Relaxed structures from a DFT study of the 180° domain wall on (11-20) in wurtzite Al0.625Sc0.375N

They can include metastable forms and reference structures, such as a clean host or a free molecule. Learned potentials proposed many of the starting structures, and made any amorphous part.

The alloy with the wall at one place (75 Al, 120 N and 45 Sc atoms), relaxed in r2SCAN+rVV10:
240
Lattice="9.9215 0 0 0 11.3969 0 -0.0182 2.6946 24.7057" pbc="T T T"
N 0.286 4.881 0.62
N 0.334 10.571 0.669
N 2.896 2.942 0.829
Sc 2.436 4.954 0.842
N 2.811 8.816 0.842
Al 9.737 8.775 0.776
Al 2.275 10.648 0.845
Sc 7.339 10.71 0.841
Sc 4.986 3.091 0.869
Al 9.578 3.145 0.879
Al 7.149 5.007 0.877
N 5.127 5.165 0.855
Al 4.73 8.782 0.896
N 7.836 8.771 0.91
N 7.544 3.178 1.001
N 5.207 10.602 1.044
N 0.34 7.879 2.332
N 2.665 0.307 2.43
Sc 9.894 0.412 2.35
N 7.859 0.487 2.445
Sc 9.841 5.849 2.425
N 5.19 7.758 2.397
Al 2.236 7.89 2.437
Al 4.641 0.276 2.503
Al 2.27 2.235 2.456
N 0.373 2.475 2.505
N 7.776 5.762 2.458
Al 4.665 5.954 2.493
Sc 7.275 7.754 2.542
N 5.303 2.035 2.627
Al 7.199 2.211 2.606
N 2.718 6.024 2.666
N 5.329 4.856 3.892
N 2.823 3.128 4.077
Al 4.721 3.067 4.082
Al 7.225 4.923 4.052
N 2.586 8.903 4.055
Sc 4.723 8.864 4.087
N 0.333 10.795 4.074
Al 2.237 10.799 4.064
Sc 7.262 10.813 4.109
N 5.158 10.875 4.109
N 7.785 3.101 4.199
Al 9.698 3.186 4.188
Al 2.224 4.951 4.206
Sc 9.84 8.799 4.164
N 0.337 4.985 4.289
N 7.713 8.803 4.273
N 7.699 5.973 5.613
N 2.743 11.803 5.609
N 5.255 2.223 5.715
Al 2.268 2.261 5.714
Sc 4.853 5.789 5.692
N 5.29 7.783 5.732
Al 4.679 11.795 5.663
Al 7.182 2.178 5.78
N 0.4 2.364 5.781
N 2.76 5.722 5.835
Al 9.638 5.917 5.796
Sc 2.295 7.735 5.842
Al 7.22 7.821 5.783
Sc 9.799 11.745 5.795
N 7.721 11.759 5.854
N 0.221 7.721 5.961
N 5.217 10.799 7.182
Al 4.685 3.094 7.313
Al 7.171 10.742 7.325
N 7.856 2.947 7.358
N 2.781 3.108 7.389
Al 9.723 3.122 7.414
N 5.342 4.832 7.405
Al 2.138 4.923 7.434
Sc 7.387 4.949 7.44
N 0.17 4.997 7.445
N 0.316 10.498 7.397
Sc 2.401 10.662 7.37
Al 9.597 8.716 7.487
Sc 4.915 8.773 7.474
N 7.624 8.792 7.471
N 2.844 8.651 7.598
N 5.29 2.22 8.815
Al 7.2 2.183 8.916
N 7.561 11.694 8.929
Al 2.289 2.206 9.006
N 0.376 2.314 9.035
N 2.569 5.863 9.045
Sc 4.726 5.942 9.025
Sc 4.957 11.673 9.022
Sc 9.791 11.67 9.015
Al 9.729 5.957 9.082
Al 2.142 7.713 9.067
N 0.208 7.79 9.058
Al 7.238 7.779 9.139
N 2.755 11.779 9.065
N 7.781 6.008 9.174
N 5.333 7.861 9.231
N 7.299 3.218 10.514
Sc 5.149 3.114 10.644
N 2.445 3.119 10.731
Al 0.473 3.191 10.728
Al 7.911 4.978 10.743
N 2.247 8.548 10.74
N 9.806 10.493 10.695
Sc 2.781 10.566 10.748
Sc 7.618 10.566 10.696
Al 2.754 5.003 10.773
N 4.646 5.043 10.811
N 9.866 5.003 10.752
N 7.327 8.556 10.841
Al 0.33 8.657 10.769
Al 5.396 8.721 10.873
N 5.009 10.567 10.857
N 4.788 1.952 12.339
Al 2.859 2.131 12.337
Sc 7.763 2.288 12.311
N 9.844 2.344 12.338
Al 2.819 7.762 12.331
N 7.413 5.802 12.375
Al 0.401 5.9 12.394
N 2.315 5.892 12.416
Sc 5.309 5.977 12.45
Al 7.899 7.662 12.364
N 9.775 7.726 12.383
N 4.693 7.959 12.405
Sc 0.245 11.644 12.367
Al 5.403 11.588 12.402
N 2.317 11.738 12.361
N 7.333 11.695 12.362
N 2.258 8.732 13.843
N 7.232 8.577 13.862
N 2.39 3.065 13.964
Al 0.432 3.155 13.996
Al 2.823 4.934 14.02
Al 7.887 4.932 14.013
N 9.804 4.99 14.013
Al 0.384 8.685 13.962
Al 5.354 8.724 13.975
N 9.743 10.482 14.022
Sc 7.64 10.59 14.041
Sc 2.874 10.705 14.028
Sc 5.213 3.041 14.068
N 7.285 3.137 14.147
N 4.681 5.006 14.138
N 5.078 10.668 14.083
N 7.216 5.826 15.517
N 4.887 7.73 15.52
Al 2.84 2.165 15.633
N 9.716 2.34 15.609
N 2.292 5.729 15.642
Al 0.416 5.851 15.643
Al 5.327 5.879 15.636
N 0.022 7.737 15.637
Sc 2.739 7.718 15.577
Al 7.829 2.185 15.697
Sc 7.804 7.766 15.65
Sc 0.19 11.656 15.673
Al 5.427 11.655 15.738
N 2.248 11.779 15.671
N 4.75 2.03 15.792
N 7.396 11.687 15.831
N 2.273 3.187 17.098
Al 0.396 3.197 17.194
N 4.784 10.715 17.216
N 7.229 2.94 17.315
Al 5.335 3.056 17.277
N 4.849 4.949 17.28
Sc 7.724 4.935 17.29
Al 2.888 4.954 17.262
N 9.801 5.025 17.267
Al 0.389 8.625 17.34
Sc 5.27 8.722 17.289
Sc 2.699 10.645 17.348
N 2.298 8.615 17.38
N 9.83 10.46 17.355
Al 7.894 10.63 17.369
N 7.363 8.799 17.471
N 4.77 2.249 18.846
N 9.842 2.275 18.826
Sc 2.704 2.189 18.853
Al 7.902 2.152 18.883
N 2.306 5.847 18.918
Al 0.405 5.867 18.902
Al 5.311 5.873 18.933
N 4.682 7.616 18.891
Al 2.816 7.687 18.921
Sc 5.296 11.674 18.948
N 7.497 11.691 18.882
N 7.207 5.948 19.02
Al 7.862 7.738 19.013
N 9.776 7.718 18.964
Sc 0.255 11.587 19.057
N 2.369 11.562 19.166
N 9.717 4.923 20.438
N 7.439 3.043 20.528
Al 0.338 3.125 20.488
N 2.233 3.229 20.533
Al 7.84 4.947 20.503
N 2.338 8.7 20.461
Sc 5.314 3.088 20.606
Al 2.84 4.986 20.571
N 4.744 5.104 20.57
N 7.316 8.523 20.639
Sc 5.239 8.568 20.621
Al 0.403 8.678 20.567
Sc 7.732 10.544 20.595
Al 2.869 10.528 20.653
N 9.785 10.484 20.743
N 4.811 10.58 20.683
N 7.354 5.869 22.092
N 4.64 13.247 22.107
Sc 2.595 13.369 22.129
Al 7.893 13.439 22.133
Al 5.385 5.889 22.167
Al 7.874 7.696 22.231
N 9.832 7.823 22.217
Al 5.315 11.527 22.228
N 7.204 11.687 22.182
N 9.894 13.418 22.16
N 2.294 5.66 22.289
Sc 0.224 5.752 22.316
Sc 2.715 7.698 22.257
N 2.275 11.319 22.272
Al 0.392 11.411 22.288
N 4.776 7.647 22.403
N 7.173 2.812 23.666
N 4.949 4.862 23.685
Sc 5.047 2.807 23.846
Al 2.942 4.817 23.844
Al 0.393 8.727 23.832
Sc 7.641 10.52 23.842
N 9.763 10.527 23.846
Al 0.417 2.948 23.852
Sc 7.53 4.79 23.867
N 7.234 8.469 23.852
Al 5.307 8.666 23.873
N 2.309 8.833 23.896
Al 2.903 10.571 23.866
N 4.904 10.569 23.867
N 2.446 2.99 23.963
N 9.664 4.679 24.076

The alloy with the wall at one place (75 Al, 120 N and 45 Sc atoms), relaxed in r2SCAN+rVV10:
240
Lattice="9.9215 0 0 0 11.3969 0 -0.0182 2.6946 24.7057" pbc="T T T"
N 0.285 4.882 0.625
N 0.332 10.573 0.675
N 2.895 2.943 0.835
Sc 2.435 4.955 0.848
N 2.809 8.817 0.85
Al 9.735 8.777 0.783
Sc 7.336 10.711 0.849
Sc 4.984 3.091 0.877
Al 9.576 3.145 0.884
Al 7.147 5.007 0.882
N 5.124 5.165 0.861
Al 4.729 8.784 0.902
N 7.834 8.773 0.916
Al 2.273 10.649 0.85
N 7.541 3.178 1.007
N 5.205 10.605 1.051
N 0.339 7.88 2.338
N 2.662 0.307 2.437
Sc 9.891 0.411 2.359
Sc 9.841 5.85 2.431
N 5.189 7.759 2.404
Al 2.235 7.891 2.443
Al 4.639 0.276 2.512
N 7.856 0.486 2.455
Al 2.268 2.235 2.463
N 0.371 2.474 2.509
N 7.776 5.761 2.463
Al 4.664 5.955 2.5
Sc 7.275 7.754 2.547
N 5.3 2.036 2.639
Al 7.196 2.209 2.612
N 2.717 6.024 2.673
N 5.328 4.857 3.902
N 2.822 3.128 4.084
Al 4.718 3.068 4.095
Al 7.225 4.922 4.057
N 2.584 8.904 4.063
Sc 4.722 8.866 4.094
N 0.327 10.796 4.087
Al 2.232 10.8 4.07
Sc 7.263 10.811 4.12
N 5.159 10.876 4.118
N 7.782 3.099 4.205
Al 9.697 3.185 4.19
Al 2.224 4.95 4.212
Sc 9.844 8.798 4.173
N 0.337 4.983 4.294
N 7.717 8.801 4.277
N 7.706 5.972 5.614
N 2.741 11.802 5.61
N 5.245 2.225 5.735
Al 2.272 2.262 5.724
Sc 4.852 5.794 5.702
N 5.293 7.788 5.74
Al 4.676 11.793 5.673
Al 7.172 2.174 5.785
N 0.403 2.362 5.777
N 2.76 5.722 5.842
Al 9.647 5.912 5.805
Al 7.226 7.821 5.79
Sc 9.786 11.748 5.809
Sc 2.305 7.735 5.853
N 7.709 11.755 5.873
N 0.233 7.716 5.968
N 5.21 10.801 7.199
Al 4.695 3.099 7.346
Al 7.161 10.735 7.347
N 7.848 2.938 7.353
N 2.78 3.106 7.403
Al 9.714 3.113 7.398
N 5.343 4.847 7.417
Al 2.151 4.921 7.444
Sc 7.394 4.946 7.431
N 0.296 10.496 7.405
Sc 2.379 10.661 7.359
N 0.169 4.994 7.461
Al 9.621 8.702 7.494
Sc 4.928 8.771 7.487
N 7.639 8.784 7.467
N 2.858 8.652 7.613
Al 7.23 2.173 8.938
N 5.35 2.251 8.864
Al 2.217 2.231 9.024
N 0.335 2.284 9.025
Sc 4.859 11.705 9.015
N 7.541 11.652 8.981
N 2.736 11.812 9.023
N 2.633 5.835 9.061
Sc 4.758 5.917 9.071
Al 9.685 5.951 9.106
Al 2.185 7.701 9.098
N 0.279 7.776 9.082
Sc 9.729 11.612 9.054
N 7.78 6.017 9.172
Al 7.255 7.814 9.152
N 5.397 7.882 9.269
N 7.789 3.189 10.463
Al 9.694 3.2 10.599
N 2.671 3.133 10.678
Sc 4.781 3.051 10.663
N 0.255 5.029 10.71
Al 2.155 4.971 10.716
N 5.391 4.963 10.736
Al 7.257 5.005 10.68
N 2.802 8.462 10.708
N 7.84 8.604 10.741
Al 9.708 8.645 10.722
N 0.355 10.444 10.651
Sc 2.464 10.562 10.666
Sc 7.176 10.558 10.735
Al 4.673 8.681 10.785
N 4.985 10.566 10.839
N 5.366 1.927 12.271
Al 2.165 2.247 12.275
Sc 7.507 2.174 12.289
N 0.19 2.347 12.294
N 2.677 5.828 12.343
N 7.684 5.859 12.345
Al 9.645 5.903 12.327
Al 2.171 7.644 12.268
N 0.251 7.705 12.317
Al 7.235 7.729 12.287
N 5.322 7.936 12.335
Sc 0.075 11.593 12.325
N 7.921 11.601 12.272
Sc 4.82 5.962 12.402
Al 4.683 11.623 12.38
N 2.652 11.809 12.362
N 2.315 8.674 13.831
N 7.336 8.665 13.912
Sc 5.212 3.005 14.042
N 2.345 3.074 13.985
Al 0.366 3.192 14.031
Al 2.81 4.906 14.033
Al 7.827 4.925 14.035
N 9.759 5.002 14.021
Al 0.389 8.662 13.984
Al 5.389 8.783 13.985
Sc 7.707 10.636 14.021
N 7.303 3.124 14.145
N 9.902 10.488 14.062
Sc 2.703 10.671 14.087
N 4.975 10.686 14.056
N 4.694 4.96 14.172
N 7.209 5.835 15.528
N 4.915 7.738 15.498
Al 2.83 2.176 15.639
N 9.696 2.358 15.63
N 2.282 5.727 15.634
Al 0.407 5.858 15.637
Al 5.335 5.877 15.633
N 0.022 7.736 15.644
Sc 2.775 7.704 15.569
Al 7.813 2.191 15.707
Sc 7.812 7.776 15.662
Al 5.394 11.649 15.711
Sc 0.184 11.683 15.72
N 2.229 11.803 15.733
N 4.738 2.029 15.784
N 7.385 11.691 15.82
N 2.268 3.201 17.104
Al 0.391 3.212 17.207
N 4.789 10.714 17.212
N 7.214 2.947 17.322
Al 5.321 3.061 17.272
Sc 7.719 4.94 17.297
Al 2.884 4.962 17.265
N 4.842 4.959 17.285
N 9.796 5.037 17.271
Al 0.394 8.628 17.342
Sc 5.272 8.72 17.288
N 2.303 8.616 17.37
N 9.814 10.457 17.373
Sc 2.705 10.645 17.374
Al 7.878 10.632 17.372
N 7.357 8.8 17.483
N 4.761 2.252 18.845
N 9.835 2.279 18.83
Sc 2.696 2.192 18.854
Al 7.894 2.158 18.887
Al 0.401 5.873 18.906
N 2.302 5.853 18.921
Al 5.307 5.877 18.936
N 4.678 7.621 18.892
Al 2.813 7.693 18.921
Sc 5.295 11.679 18.947
N 7.489 11.697 18.884
N 7.204 5.952 19.026
Al 7.861 7.742 19.02
N 9.776 7.723 18.968
Sc 0.248 11.589 19.068
N 2.363 11.566 19.183
N 9.713 4.926 20.442
N 7.433 3.046 20.534
Al 0.335 3.128 20.494
N 2.23 3.233 20.535
Al 7.835 4.95 20.508
N 2.336 8.704 20.463
Sc 5.306 3.091 20.606
Al 2.836 4.99 20.574
N 4.74 5.108 20.574
N 7.314 8.526 20.646
Sc 5.236 8.571 20.624
Al 0.399 8.682 20.572
Sc 7.725 10.548 20.599
Al 2.869 10.532 20.663
N 4.811 10.584 20.686
N 9.778 10.486 20.752
N 7.351 5.872 22.098
N 4.638 13.25 22.11
Sc 2.592 13.372 22.132
Al 7.889 13.442 22.138
Al 5.382 5.892 22.172
Al 7.871 7.698 22.237
N 9.83 7.825 22.222
Al 5.313 11.53 22.233
N 7.202 11.69 22.187
N 9.891 13.42 22.165
N 2.292 5.663 22.294
Sc 0.221 5.754 22.32
Sc 2.712 7.701 22.261
N 2.272 11.321 22.281
Al 0.389 11.413 22.296
N 4.773 7.65 22.407
N 7.171 2.813 23.674
N 4.947 4.865 23.691
Al 2.941 4.819 23.849
Al 0.391 8.729 23.838
Sc 7.639 10.522 23.847
Sc 5.044 2.809 23.851
Al 0.415 2.95 23.858
Sc 7.527 4.792 23.872
N 7.231 8.47 23.858
Al 5.305 8.668 23.878
N 2.308 8.835 23.902
N 9.761 10.529 23.853
Al 2.901 10.573 23.873
N 4.902 10.572 23.872
N 2.444 2.992 23.968
N 9.661 4.681 24.08

The alloy with the wall at one place (75 Al, 120 N and 45 Sc atoms), relaxed in r2SCAN+rVV10:
240
Lattice="9.9215 0 0 0 11.3969 0 -0.0182 2.6946 24.7057" pbc="T T T"
N 0.283 4.883 0.626
N 0.33 10.574 0.674
N 2.892 2.943 0.835
Sc 2.433 4.956 0.849
N 2.807 8.818 0.85
Al 9.732 8.777 0.781
Sc 7.333 10.711 0.849
Sc 4.981 3.091 0.878
Al 9.574 3.146 0.884
Al 7.144 5.008 0.884
N 5.121 5.165 0.862
Al 4.726 8.784 0.903
N 7.831 8.773 0.914
Al 2.271 10.65 0.85
N 7.539 3.178 1.008
N 5.202 10.606 1.052
N 0.337 7.88 2.337
N 2.66 0.307 2.437
Sc 9.888 0.411 2.358
Sc 9.838 5.85 2.433
N 5.186 7.76 2.405
Al 2.233 7.892 2.443
Al 4.637 0.277 2.513
N 7.853 0.486 2.455
Al 2.266 2.235 2.464
N 0.368 2.474 2.51
N 7.773 5.761 2.465
Al 4.662 5.955 2.502
Sc 7.273 7.755 2.547
N 5.297 2.037 2.64
Al 7.193 2.21 2.613
N 2.714 6.024 2.674
N 5.324 4.858 3.905
N 2.818 3.128 4.086
Al 4.714 3.069 4.097
Al 7.222 4.923 4.058
N 2.582 8.904 4.063
Sc 4.72 8.866 4.097
N 0.324 10.796 4.086
Al 2.229 10.8 4.069
Sc 7.26 10.811 4.121
N 5.157 10.876 4.12
N 7.778 3.099 4.206
Al 9.693 3.185 4.191
Al 2.221 4.95 4.213
Sc 9.842 8.797 4.173
N 0.334 4.982 4.295
N 7.715 8.801 4.278
N 7.702 5.973 5.616
N 2.738 11.802 5.61
N 5.24 2.227 5.738
Al 2.266 2.261 5.726
Sc 4.85 5.795 5.706
N 5.292 7.789 5.745
Al 4.673 11.794 5.675
Al 7.167 2.175 5.786
N 0.397 2.361 5.78
N 2.758 5.721 5.842
Al 9.644 5.911 5.806
Al 7.224 7.822 5.791
Sc 9.783 11.747 5.807
Sc 2.304 7.734 5.854
N 7.705 11.755 5.875
N 0.231 7.714 5.967
N 5.205 10.805 7.205
Al 4.686 3.101 7.349
Al 7.156 10.738 7.348
N 7.84 2.939 7.354
N 2.771 3.103 7.407
Al 9.706 3.113 7.402
N 5.337 4.849 7.424
Al 2.148 4.919 7.444
Sc 7.389 4.947 7.433
N 0.295 10.493 7.401
Sc 2.378 10.658 7.356
N 0.165 4.992 7.462
Al 9.623 8.7 7.495
Sc 4.93 8.773 7.494
N 7.64 8.785 7.47
N 2.861 8.649 7.613
Al 7.218 2.179 8.938
N 5.337 2.261 8.874
Al 2.201 2.23 9.033
N 0.317 2.284 9.032
Sc 9.726 11.613 9.046
Sc 4.845 11.711 9.021
N 7.535 11.658 8.983
N 2.723 11.81 9.021
N 2.637 5.829 9.059
Sc 4.762 5.924 9.079
Al 9.68 5.945 9.109
Al 2.194 7.694 9.098
N 0.288 7.77 9.081
N 7.776 6.01 9.176
Al 7.264 7.808 9.156
N 5.409 7.886 9.277
N 7.77 3.187 10.47
Al 9.68 3.195 10.615
N 0.336 10.447 10.647
N 2.641 3.129 10.684
Sc 4.749 3.072 10.661
N 0.242 5.027 10.711
Al 2.139 4.967 10.703
Al 7.258 5.014 10.696
N 2.825 8.446 10.704
N 7.861 8.589 10.741
Al 9.727 8.636 10.719
Sc 7.174 10.534 10.713
Sc 2.45 10.557 10.663
N 5.382 4.988 10.766
Al 4.697 8.683 10.797
N 4.979 10.567 10.838
N 5.336 1.918 12.259
Sc 7.407 2.133 12.25
N 0.166 2.343 12.325
Al 2.135 2.26 12.323
N 2.655 5.819 12.342
N 0.315 7.712 12.334
Al 2.192 7.671 12.289
Al 7.276 7.744 12.326
Sc 0.005 11.583 12.325
N 7.865 11.556 12.304
N 2.644 11.817 12.335
N 7.733 5.863 12.361
Al 9.659 5.889 12.357
Sc 4.745 5.995 12.41
N 5.41 7.979 12.377
Al 4.622 11.619 12.377
N 2.833 8.66 13.744
N 2.728 3.069 13.919
Al 2.184 4.861 13.93
N 7.873 8.637 13.857
Al 9.78 8.657 13.923
Al 4.728 8.766 13.914
Sc 4.899 3.018 13.966
Al 9.582 3.2 13.99
N 0.233 4.981 13.964
Al 7.182 4.976 13.961
N 0.295 10.47 14.015
Sc 7.302 10.59 13.967
Sc 2.448 10.675 14.042
N 5.056 10.692 14.043
N 7.599 3.139 14.075
N 5.274 4.995 14.07
N 4.909 7.74 15.506
Al 2.821 2.184 15.624
N 2.333 5.713 15.616
N 7.281 5.867 15.592
N 0.076 7.737 15.647
Sc 2.684 7.696 15.572
Al 7.774 2.157 15.73
N 9.665 2.33 15.661
Al 0.407 5.857 15.661
Al 5.35 5.916 15.673
Sc 7.804 7.787 15.699
Sc 0.138 11.663 15.686
Al 5.346 11.666 15.72
N 2.205 11.829 15.743
N 4.769 2.05 15.777
N 7.375 11.656 15.785
N 2.271 3.201 17.093
Al 0.399 3.196 17.197
N 4.772 10.731 17.216
N 7.201 2.941 17.32
Al 5.318 3.07 17.269
Sc 7.749 4.928 17.312
Al 2.89 4.96 17.252
N 4.843 4.961 17.277
N 9.822 5.025 17.278
Al 0.403 8.636 17.348
Sc 5.242 8.732 17.282
N 2.306 8.631 17.382
N 9.794 10.454 17.359
Al 7.864 10.627 17.368
Sc 2.695 10.666 17.363
N 7.332 8.813 17.504
Sc 2.69 2.195 18.849
N 4.754 2.26 18.842
N 9.833 2.281 18.832
Al 7.893 2.159 18.888
Al 0.409 5.874 18.91
N 2.308 5.856 18.917
Al 5.309 5.88 18.935
N 4.679 7.622 18.892
Al 2.815 7.697 18.924
Sc 5.286 11.687 18.95
N 7.482 11.703 18.874
N 7.205 5.952 19.029
Al 7.853 7.745 19.025
N 9.772 7.724 18.966
Sc 0.242 11.59 19.055
N 2.355 11.571 19.183
N 9.713 4.928 20.443
N 7.43 3.049 20.532
Al 0.334 3.129 20.493
N 2.23 3.236 20.533
Al 7.835 4.953 20.512
N 2.333 8.705 20.466
Sc 5.302 3.094 20.605
Al 2.837 4.992 20.572
N 4.741 5.11 20.573
Sc 5.235 8.573 20.624
Al 0.396 8.684 20.572
Sc 7.721 10.55 20.591
N 7.312 8.528 20.652
Al 2.864 10.534 20.66
N 9.775 10.49 20.745
N 4.807 10.586 20.684
N 7.35 5.873 22.101
N 4.636 13.251 22.109
Sc 2.59 13.373 22.129
Al 7.887 13.443 22.137
Al 5.381 5.893 22.173
Al 7.87 7.7 22.241
N 9.829 7.827 22.223
Al 5.31 11.531 22.231
N 7.2 11.69 22.182
N 9.889 13.422 22.164
N 2.291 5.664 22.294
Sc 0.22 5.756 22.322
Sc 2.71 7.703 22.262
N 2.269 11.322 22.279
Al 0.386 11.415 22.291
N 4.772 7.652 22.408
N 7.169 2.813 23.673
N 4.945 4.865 23.691
Al 2.939 4.82 23.849
Al 0.389 8.731 23.838
Sc 7.636 10.523 23.845
Sc 5.041 2.809 23.851
Al 0.413 2.95 23.858
Sc 7.525 4.792 23.873
N 7.229 8.472 23.861
Al 5.302 8.669 23.88
N 2.306 8.836 23.903
N 9.758 10.53 23.85
Al 2.899 10.575 23.872
N 4.9 10.573 23.872
N 2.442 2.992 23.967
N 9.659 4.682 24.081
